Relaxed structures from a DFT study of Sn on Ga's site at the threading screw (c-type) dislocation in GaN (P63mc)

They can include metastable forms and reference structures, such as a clean host or a free molecule. Learned potentials proposed many of the starting structures, and made any amorphous part.

The defect in the dipole's cell (Ga335N336Sn, net moment 1 μB), relaxed in r2SCAN:
672
Lattice="17.5781 -19.2567 2.5678 20.6375 19.2567 -2.5087 0 0 10.3674" pbc="T T T"
N 16.967 10.529 -1.353
N 15.381 13.294 -1.42
N 23.313 10.563 -1.301
N 24.895 13.333 -1.291
N 20.142 10.546 -1.249
N 18.553 13.302 -1.208
N 21.725 13.321 -1.168
N 20.12 16.08 -0.963
N 23.294 16.093 -0.996
Ga 13.748 8.694 -0.928
Ga 26.509 8.747 -0.871
Ga 15.345 11.447 -0.82
Ga 15.342 5.946 -0.663
Ga 24.912 5.992 -0.655
Ga 16.939 8.698 -0.692
Ga 23.324 8.729 -0.66
Ga 24.921 11.483 -0.728
Ga 20.134 8.713 -0.599
Ga 18.537 11.451 -0.631
Ga 21.73 11.469 -0.601
Ga 16.939 14.195 -0.599
Ga 18.538 5.961 -0.509
Ga 21.728 5.977 -0.504
Ga 20.128 14.209 -0.474
Ga 23.321 14.223 -0.513
N 4.253 3.24 -0.253
Ga 16.951 3.211 -0.327
Ga 20.139 3.223 -0.272
Ga 23.314 3.243 -0.328
Ga 18.517 16.953 -0.266
Ga 21.705 16.963 -0.234
Ga 12.197 0.461 0.02
Ga 15.384 0.466 -0.007
Ga 18.567 0.469 0.007
Ga 21.738 0.481 0.019
Ga 24.882 0.511 0
N 32.962 3.291 0.012
N 7.496 3.228 0.056
N 9.263 0.388 0.233
Sn 31.329 1.947 0.243
Ga 2.641 2.286 0.23
Ga 23.382 -2.266 0.381
Ga 5.83 2.285 0.351
Ga 34.522 2.26 0.394
Ga 13.826 -2.282 0.484
N 9.051 5.947 0.497
N 31.23 5.969 0.515
Ga 26.562 -2.241 0.603
N 10.618 8.699 0.685
Ga 24.978 -5.021 0.774
N 8.948 -3.142 0.778
N 10.739 3.211 0.804
N 29.604 3.203 0.785
N 29.654 8.737 0.757
N 7.43 -5.92 0.924
Ga 12.244 -5.019 0.913
Ga 10.634 -2.241 0.94
Ga 9.05 2.383 0.87
Ga 7.393 5.03 0.869
Ga 32.89 5.05 0.877
N 12.22 5.941 0.965
N 28.065 5.972 0.968
N 13.791 8.691 1.027
Ga 26.566 -7.789 1.069
N 31.378 -3.169 1.092
Ga 8.984 7.775 1.143
N 26.48 8.738 1.083
N 15.39 11.433 1.133
Ga 10.65 -7.763 1.152
Ga 28.149 -5.009 1.165
N 24.897 11.5 1.227
N 5.814 -3.162 1.315
N 15.37 5.916 1.294
N 24.9 5.959 1.299
N 16.963 8.681 1.262
N 23.311 8.722 1.294
N 18.557 11.451 1.322
Ga 29.738 -7.795 1.427
Ga 9.063 -4.98 1.368
N 13.799 3.134 1.435
N 26.497 3.177 1.382
Ga 10.581 5.021 1.386
Ga 29.718 5.033 1.391
N 18.55 5.93 1.446
N 20.138 8.701 1.354
N 21.725 11.477 1.352
N 16.988 14.198 1.353
N 23.31 14.252 1.441
Ga 7.475 -7.763 1.508
N 34.529 -3.187 1.481
Ga 29.736 -2.21 1.489
N 21.728 5.946 1.451
Ga 12.162 7.783 1.527
N 20.142 14.23 1.479
Ga 31.327 -5.038 1.645
N 16.97 3.163 1.63
N 23.329 3.184 1.628
Ga 28.109 7.815 1.572
Ga 13.755 10.531 1.629
N 7.162 -0.371 1.662
N 28.228 0.379 1.713
N 20.151 3.178 1.684
Ga 26.519 10.573 1.726
N 18.559 16.984 1.687
N 21.719 16.999 1.72
Ga 5.875 -5.028 1.786
N 1.024 -0.41 1.847
N 4.164 -0.39 1.803
N 32.881 -0.395 1.807
Ga 26.526 5.061 1.849
Ga 15.345 7.778 1.831
Ga 15.369 13.249 1.812
Ga 7.397 -2.251 1.889
N 36.067 -0.411 1.901
N 15.413 0.393 1.948
Ga 28.146 2.315 1.909
Ga 13.749 5.024 1.863
Ga 24.926 7.815 1.863
Ga 16.95 10.521 1.878
Ga 23.332 10.561 1.929
Ga 24.928 13.321 1.937
N 29.52 -0.271 2.02
N 12.25 0.288 1.975
N 18.588 0.417 1.963
N 21.773 0.425 1.977
N 24.972 0.417 1.963
Ga 18.542 7.787 1.993
Ga 21.736 7.803 2.005
Ga 20.142 10.54 1.982
Ga 18.551 13.271 2.022
Ga 32.906 -2.306 2.111
Ga 12.229 2.218 2.052
Ga 16.947 5.039 2.095
Ga 23.334 5.06 2.098
Ga 21.736 13.299 2.061
Ga 4.249 -2.279 2.185
N 2.618 2.35 2.186
Ga 20.142 5.05 2.167
Ga 23.325 16.056 2.231
N 15.439 -16.027 2.312
N 18.624 -16.022 2.25
N 17.017 -2.337 2.28
N 20.209 -2.326 2.262
N 23.411 -2.323 2.34
Ga 8.805 0.343 2.308
Ga 15.379 2.286 2.316
Ga 24.938 2.317 2.301
N 5.804 2.379 2.3
Ga 20.135 16.035 2.264
N 13.837 -2.361 2.435
Ga 18.561 2.299 2.399
Ga 21.748 2.309 2.404
N 34.415 2.346 2.358
N 17.005 -13.286 2.508
N 20.213 -13.285 2.51
N 18.614 -5.07 2.486
N 21.811 -5.064 2.531
Ga 31.312 0.668 2.542
N 18.609 -10.548 2.608
N 17.013 -7.809 2.634
N 20.213 -7.807 2.616
N 15.42 -5.079 2.588
N 26.642 -2.343 2.582
Ga 2.601 0.46 2.586
Ga 5.717 0.474 2.583
N 13.805 -13.268 2.667
N 23.425 -13.291 2.688
N 15.409 -10.543 2.692
N 21.815 -10.547 2.682
N 23.412 -7.803 2.75
N 25.008 -5.054 2.73
Ga 17.005 -0.453 2.701
Ga 20.182 -0.446 2.705
Ga 23.369 -0.433 2.734
Ga 34.465 0.431 2.658
Ga 37.653 0.448 2.659
Ga 17.04 -16.98 2.803
N 13.813 -7.812 2.803
Ga 13.845 -0.459 2.753
Ga 26.567 -0.432 2.751
N 8.964 2.27 2.826
N 7.421 5.058 2.823
N 32.841 5.127 2.829
N 25.014 -10.555 2.91
N 12.2 -10.531 2.927
N 12.233 -5.088 2.865
N 10.68 -2.421 2.9
N 26.599 -7.807 3.024
Ga 18.616 -3.201 2.979
Ga 21.802 -3.191 3.013
Ga 4.202 3.211 2.974
Ga 15.423 -14.224 3.134
Ga 18.61 -14.222 3.061
Ga 21.794 -14.222 3.145
N 10.609 -7.767 3.109
N 28.196 -5.077 3.122
Ga 15.444 -3.209 3.069
Ga 10.717 -0.534 3.107
N 9.03 7.764 3.1
Ga 17.018 -11.469 3.242
Ga 20.202 -11.466 3.24
Ga 17.029 -5.958 3.206
Ga 20.209 -5.952 3.181
Ga 24.998 -3.171 3.18
N 31.093 2.518 3.23
Ga 32.864 3.269 3.246
Ga 15.434 -8.713 3.349
Ga 18.615 -8.712 3.258
Ga 21.797 -8.709 3.32
Ga 23.389 -5.945 3.305
N 9.011 -4.988 3.329
Ga 7.377 3.178 3.269
N 10.626 4.969 3.348
N 29.582 5.127 3.343
Ga 13.835 -11.454 3.401
Ga 23.383 -11.47 3.399
N 29.784 -7.806 3.384
Ga 13.854 -5.97 3.389
Ga 12.303 -3.238 3.367
N 29.914 -2.504 3.427
Ga 24.973 -8.716 3.53
N 7.432 -7.75 3.465
N 12.203 7.749 3.485
N 28.05 7.837 3.527
Ga 12.24 -8.698 3.582
Ga 26.553 -5.96 3.591
N 31.416 -5.097 3.596
N 13.791 10.524 3.585
Ga 10.65 -11.457 3.706
Ga 10.656 -5.929 3.734
N 5.845 -4.978 3.744
Ga 28.182 -3.247 3.678
Ga 8.978 5.923 3.721
Ga 31.274 5.976 3.742
N 26.481 10.581 3.681
N 7.43 -2.17 3.848
N 13.795 4.983 3.821
N 26.449 5.057 3.805
N 15.376 7.76 3.786
N 24.89 7.811 3.817
N 16.967 10.53 3.831
N 15.382 13.295 3.764
Ga 9.062 -8.687 3.916
Ga 28.149 -8.718 3.855
N 27.932 2.289 3.866
N 18.552 7.776 3.946
Ga 10.572 8.696 3.913
N 20.141 10.548 3.934
N 23.311 10.565 3.883
N 24.894 13.334 3.893
Ga 29.749 -5.975 4.006
Ga 9.08 -3.162 3.983
N 33.017 -2.326 4.048
Ga 29.718 -0.717 4.042
N 12.241 2.175 3.996
Ga 10.564 3.136 3.997
Ga 29.507 3.354 4.031
N 16.965 5.009 4.049
N 21.723 7.794 3.958
Ga 29.697 8.737 3.985
N 18.551 13.306 3.975
N 21.723 13.323 4.016
N 4.257 -2.233 4.14
N 20.137 5.025 4.12
N 23.299 5.04 4.052
Ga 7.478 -5.926 4.152
Ga 12.153 5.929 4.192
Ga 28.069 6.03 4.205
N 20.118 16.082 4.221
N 23.293 16.094 4.188
Ga 31.39 -3.312 4.348
N 15.382 2.245 4.27
N 24.856 2.282 4.254
Ga 13.748 8.695 4.255
Ga 26.506 8.751 4.314
N 18.556 2.263 4.353
N 21.721 2.274 4.357
Ga 15.346 11.448 4.364
Ga 5.897 -3.174 4.54
N 31.368 0.215 4.49
N 2.648 0.5 4.538
N 5.85 0.535 4.515
Ga 15.342 5.947 4.52
Ga 24.908 5.996 4.529
Ga 16.939 8.699 4.492
Ga 23.322 8.731 4.524
Ga 24.919 11.485 4.457
N 34.516 0.469 4.611
N 37.682 0.487 4.613
Ga 26.465 3.267 4.613
Ga 20.132 8.714 4.584
Ga 18.536 11.454 4.552
Ga 21.729 11.47 4.583
Ga 16.936 14.202 4.583
Ga 34.548 -3.265 4.71
N 13.777 -0.508 4.709
N 16.977 -0.491 4.656
N 20.158 -0.483 4.659
N 23.314 -0.48 4.687
N 26.404 -0.478 4.707
Ga 13.741 3.198 4.658
Ga 18.537 5.961 4.675
Ga 21.726 5.978 4.68
Ga 20.127 14.21 4.71
Ga 23.32 14.224 4.671
N 17 -16.919 4.761
N 18.6 -3.226 4.934
Ga 7.506 -0.403 4.901
Ga 28.018 0.515 4.919
N 4.251 3.239 4.931
Ga 16.95 3.211 4.857
Ga 20.137 3.224 4.912
Ga 23.31 3.244 4.857
Ga 18.516 16.955 4.92
Ga 21.704 16.964 4.95
N 18.602 -14.176 5.016
N 15.394 -3.231 5.025
N 21.804 -3.224 4.969
Ga 32.957 -0.588 5.013
Ga 4.259 -0.45 5.037
N 15.399 -14.182 5.091
N 21.8 -14.168 5.099
N 20.212 -5.965 5.135
N 25.014 -3.22 5.14
Ga 1.062 -0.465 5.075
Ga 36.097 -0.486 5.127
N 10.464 -0.405 5.087
N 17.005 -11.443 5.197
N 20.207 -11.44 5.193
N 18.61 -8.704 5.212
N 17.007 -5.965 5.161
Ga 12.197 0.461 5.203
Ga 15.384 0.467 5.176
Ga 18.567 0.469 5.191
Ga 21.737 0.481 5.203
Ga 24.88 0.512 5.184
Ga 31.308 2.059 5.198
N 7.495 3.228 5.24
N 32.888 3.206 5.239
N 15.407 -8.699 5.303
N 21.814 -8.706 5.274
N 13.797 -5.959 5.346
N 23.418 -5.966 5.261
N 12.167 -3.203 5.331
N 23.409 -11.451 5.353
N 13.807 -11.428 5.356
N 9.263 0.388 5.417
Ga 2.637 2.286 5.413
Ga 15.407 -16.065 5.541
Ga 18.6 -16.053 5.479
N 12.199 -8.693 5.539
N 25.014 -8.722 5.486
N 26.616 -5.964 5.549
Ga 17.008 -2.284 5.509
Ga 20.195 -2.279 5.49
Ga 5.829 2.285 5.535
N 28.242 -3.18 5.638
Ga 23.381 -2.266 5.564
Ga 34.494 2.242 5.577
Ga 17.01 -13.304 5.737
Ga 20.193 -13.297 5.74
N 10.603 -11.441 5.663
N 10.591 -5.929 5.693
Ga 18.612 -5.034 5.716
Ga 13.826 -2.282 5.668
N 9.051 5.946 5.68
N 31.231 5.959 5.693
Ga 18.608 -10.545 5.839
N 28.197 -8.731 5.813
Ga 20.205 -7.788 5.846
Ga 15.427 -5.036 5.818
Ga 21.798 -5.03 5.76
Ga 26.56 -2.241 5.785
Ga 13.841 -13.282 5.899
Ga 23.376 -13.304 5.914
Ga 15.428 -10.539 5.923
Ga 21.792 -10.545 5.911
N 9.018 -8.686 5.872
Ga 17.021 -7.788 5.865
N 10.617 8.697 5.869
N 29.657 8.73 5.941
Ga 13.835 -7.786 6.034
Ga 23.389 -7.789 5.978
N 29.793 -5.958 5.964
Ga 24.978 -5.021 5.957
N 8.947 -3.142 5.962
N 29.72 3.11 5.986
N 10.738 3.211 5.988
Ga 32.873 5.009 6.049
Ga 24.977 -10.558 6.138
N 7.43 -5.918 6.108
Ga 12.244 -5.019 6.097
Ga 10.634 -2.241 6.123
Ga 9.05 2.383 6.053
Ga 7.392 5.029 6.053
N 12.22 5.94 6.149
Ga 12.239 -10.533 6.154
N 28.084 5.944 6.153
N 13.791 8.69 6.211
Ga 10.651 -7.762 6.336
Ga 26.565 -7.79 6.252
Ga 28.147 -5.013 6.347
N 31.384 -3.168 6.28
Ga 8.983 7.774 6.326
N 26.488 8.728 6.268
N 15.391 11.429 6.317
N 16.963 8.68 6.446
N 24.9 11.496 6.411
N 5.814 -3.161 6.499
N 15.37 5.915 6.477
N 24.907 5.953 6.484
N 20.14 8.698 6.538
N 23.314 8.719 6.478
N 18.559 11.446 6.504
N 21.727 11.476 6.536
N 16.993 14.185 6.533
Ga 29.739 -7.794 6.611
Ga 9.063 -4.98 6.552
N 13.799 3.134 6.619
N 26.521 3.168 6.565
Ga 10.581 5.021 6.569
Ga 29.743 4.984 6.558
N 18.551 5.929 6.629
N 21.731 5.944 6.635
N 23.312 14.251 6.625
Ga 7.475 -7.761 6.692
N 34.525 -3.175 6.664
Ga 29.728 -2.228 6.66
Ga 12.162 7.782 6.711
N 20.144 14.229 6.663
Ga 31.329 -5.038 6.833
N 7.162 -0.37 6.846
N 16.971 3.163 6.814
N 23.338 3.182 6.813
Ga 28.118 7.797 6.754
Ga 13.755 10.529 6.813
N 28.227 0.362 6.889
N 20.154 3.177 6.868
Ga 26.523 10.567 6.909
N 18.56 16.983 6.873
N 21.72 16.999 6.903
Ga 5.875 -5.027 6.97
N 1.022 -0.41 7.031
N 4.164 -0.39 6.987
N 32.866 -0.347 6.974
Ga 13.75 5.024 7.047
Ga 26.535 5.052 7.034
Ga 15.345 7.777 7.014
Ga 24.93 7.81 7.047
Ga 15.37 13.245 6.995
Ga 7.397 -2.251 7.073
N 36.06 -0.408 7.089
N 15.413 0.393 7.132
N 18.588 0.417 7.147
N 24.976 0.413 7.147
Ga 28.179 2.292 7.074
Ga 16.951 10.519 7.062
Ga 23.334 10.558 7.113
Ga 24.93 13.319 7.121
N 29.529 -0.276 7.185
N 12.25 0.288 7.159
N 21.774 0.425 7.16
Ga 12.229 2.217 7.236
Ga 18.543 7.786 7.177
Ga 21.738 7.801 7.189
Ga 20.144 10.537 7.165
Ga 18.556 13.264 7.206
Ga 21.738 13.298 7.245
Ga 32.901 -2.285 7.282
Ga 16.948 5.038 7.279
Ga 23.338 5.058 7.282
N 18.617 -16.024 7.434
Ga 4.249 -2.279 7.369
N 20.208 -2.326 7.446
N 2.619 2.35 7.37
Ga 20.144 5.049 7.35
Ga 20.137 16.035 7.449
Ga 23.326 16.055 7.415
N 15.417 -16.034 7.496
N 17.017 -2.337 7.464
N 23.409 -2.324 7.523
Ga 8.805 0.343 7.492
Ga 15.38 2.286 7.5
Ga 24.951 2.313 7.484
N 5.804 2.379 7.484
N 34.426 2.35 7.544
N 13.837 -2.362 7.619
Ga 18.563 2.298 7.583
Ga 21.753 2.308 7.588
N 17 -13.291 7.692
N 20.211 -13.286 7.694
N 18.613 -5.071 7.669
N 21.81 -5.065 7.714
Ga 31.294 0.618 7.711
N 18.607 -10.55 7.792
N 17.011 -7.812 7.818
N 20.211 -7.808 7.799
N 15.419 -5.08 7.771
N 26.637 -2.349 7.764
Ga 34.461 0.443 7.848
Ga 2.6 0.461 7.769
Ga 5.716 0.474 7.766
Ga 37.651 0.45 7.842
N 13.792 -13.291 7.853
N 23.423 -13.293 7.872
N 15.403 -10.551 7.877
N 21.813 -10.549 7.865
N 23.411 -7.805 7.933
N 25.005 -5.057 7.913
Ga 13.845 -0.46 7.937
Ga 17.005 -0.454 7.885
Ga 20.182 -0.446 7.889
Ga 23.37 -0.434 7.918
Ga 26.57 -0.437 7.935
Ga 17.028 -16.98 7.984
N 13.812 -7.815 7.987
N 12.233 -5.09 8.049
N 8.964 2.269 8.01
N 7.421 5.058 8.006
N 32.833 5.123 8
N 25.013 -10.558 8.093
N 12.198 -10.538 8.111
N 10.68 -2.422 8.084
Ga 18.607 -14.223 8.245
N 26.596 -7.813 8.207
Ga 18.616 -3.201 8.163
Ga 21.8 -3.192 8.197
Ga 4.202 3.211 8.158
Ga 15.418 -14.232 8.318
Ga 21.792 -14.222 8.329
N 10.609 -7.77 8.293
N 28.186 -5.095 8.303
Ga 15.444 -3.21 8.253
Ga 10.717 -0.535 8.29
N 9.03 7.764 8.284
Ga 17.015 -11.472 8.426
Ga 20.2 -11.468 8.424
Ga 18.613 -8.714 8.442
Ga 17.028 -5.96 8.39
Ga 20.207 -5.953 8.365
Ga 24.993 -3.174 8.364
N 31.124 2.435 8.439
Ga 32.869 3.262 8.406
Ga 15.431 -8.718 8.533
Ga 21.795 -8.71 8.504
Ga 23.387 -5.947 8.488
N 9.011 -4.99 8.512
Ga 7.377 3.178 8.452
N 10.626 4.968 8.531
N 29.595 5.108 8.512
Ga 13.828 -11.469 8.584
Ga 23.382 -11.472 8.582
N 7.433 -7.753 8.649
N 29.783 -7.811 8.567
Ga 13.854 -5.972 8.573
Ga 12.303 -3.239 8.551
N 29.888 -2.551 8.585
Ga 24.97 -8.72 8.714
N 12.203 7.748 8.669
N 28.055 7.827 8.708
Ga 12.239 -8.703 8.766
Ga 26.546 -5.97 8.776
N 31.414 -5.105 8.781
N 13.79 10.523 8.769
Ga 10.651 -11.469 8.89
Ga 10.656 -5.931 8.917
N 5.846 -4.98 8.928
Ga 28.162 -3.271 8.861
Ga 8.978 5.923 8.905
Ga 31.277 5.972 8.925
N 26.483 10.577 8.864
Ga 28.148 -8.721 9.039
N 7.43 -2.171 9.031
N 27.936 2.266 9.036
N 13.795 4.983 9.004
N 26.455 5.049 8.989
N 15.376 7.759 8.97
N 24.892 7.807 9
Ga 9.063 -8.693 9.099
N 18.553 7.776 9.13
N 21.725 7.792 9.142
Ga 10.571 8.695 9.097
Ga 29.746 -5.98 9.19
Ga 9.08 -3.164 9.166
N 33.032 -2.362 9.213
Ga 29.686 -0.773 9.2
N 12.241 2.175 9.18
Ga 10.564 3.136 9.18
Ga 29.507 3.341 9.188
N 16.965 5.009 9.233
N 23.302 5.039 9.235
Ga 29.698 8.735 9.168
Ga 7.479 -5.928 9.335
N 4.258 -2.233 9.324
N 20.138 5.025 9.303
N 24.86 2.28 9.436
Ga 12.152 5.928 9.376
Ga 28.076 6.02 9.386
Ga 31.384 -3.315 9.523
N 15.382 2.245 9.454
N 18.557 2.263 9.537
N 21.722 2.273 9.541
N 31.378 0.03 9.573
Ga 5.898 -3.175 9.724
N 2.648 0.5 9.722
N 5.85 0.535 9.698
N 16.977 -0.491 9.839
N 20.159 -0.483 9.843
N 34.503 0.47 9.803
N 37.682 0.488 9.796
Ga 13.742 3.198 9.841
Ga 26.475 3.257 9.795
N 17.002 -16.918 9.942
Ga 34.558 -3.286 9.892
N 13.777 -0.508 9.893
N 23.316 -0.48 9.87
N 26.408 -0.48 9.894
N 18.6 -3.227 10.118
Ga 7.507 -0.404 10.085
Ga 28.025 0.507 10.107
N 18.602 -14.176 10.2
N 15.394 -3.231 10.209
N 21.805 -3.224 10.153
Ga 32.98 -0.651 10.205
Ga 4.26 -0.451 10.22
N 15.399 -14.18 10.275
N 21.8 -14.168 10.282
N 17.007 -5.965 10.344
N 20.212 -5.965 10.319
N 25.015 -3.22 10.325
Ga 1.062 -0.466 10.258
Ga 36.098 -0.484 10.31
N 10.464 -0.405 10.271
N 17.005 -11.443 10.38
N 20.207 -11.439 10.377
N 18.61 -8.704 10.395
N 23.418 -5.966 10.445
N 23.409 -11.451 10.536
N 13.805 -11.431 10.538
N 15.406 -8.7 10.486
N 21.814 -8.706 10.458
N 13.797 -5.959 10.529
N 12.168 -3.204 10.514
Ga 15.414 -16.062 10.724
Ga 18.601 -16.052 10.662
N 12.199 -8.694 10.722
N 25.014 -8.722 10.671
N 26.616 -5.964 10.735
Ga 17.008 -2.284 10.693
Ga 20.195 -2.279 10.674
N 10.603 -11.445 10.847
N 28.244 -3.178 10.825
Ga 17.01 -13.303 10.921
Ga 20.193 -13.297 10.923
N 10.591 -5.929 10.877
Ga 18.612 -5.034 10.899
Ga 21.798 -5.03 10.944
Ga 18.608 -10.545 11.022
N 28.197 -8.732 10.997
Ga 17.021 -7.788 11.048
Ga 20.205 -7.788 11.03
Ga 15.427 -5.036 11.002
Ga 13.834 -13.287 11.078
Ga 23.376 -13.304 11.098
Ga 15.427 -10.541 11.106
Ga 21.792 -10.545 11.094
N 9.019 -8.688 11.055
N 29.79 -5.96 11.147
Ga 13.835 -7.786 11.217
Ga 23.389 -7.789 11.162
Ga 24.977 -10.557 11.322
Ga 12.239 -10.535 11.337
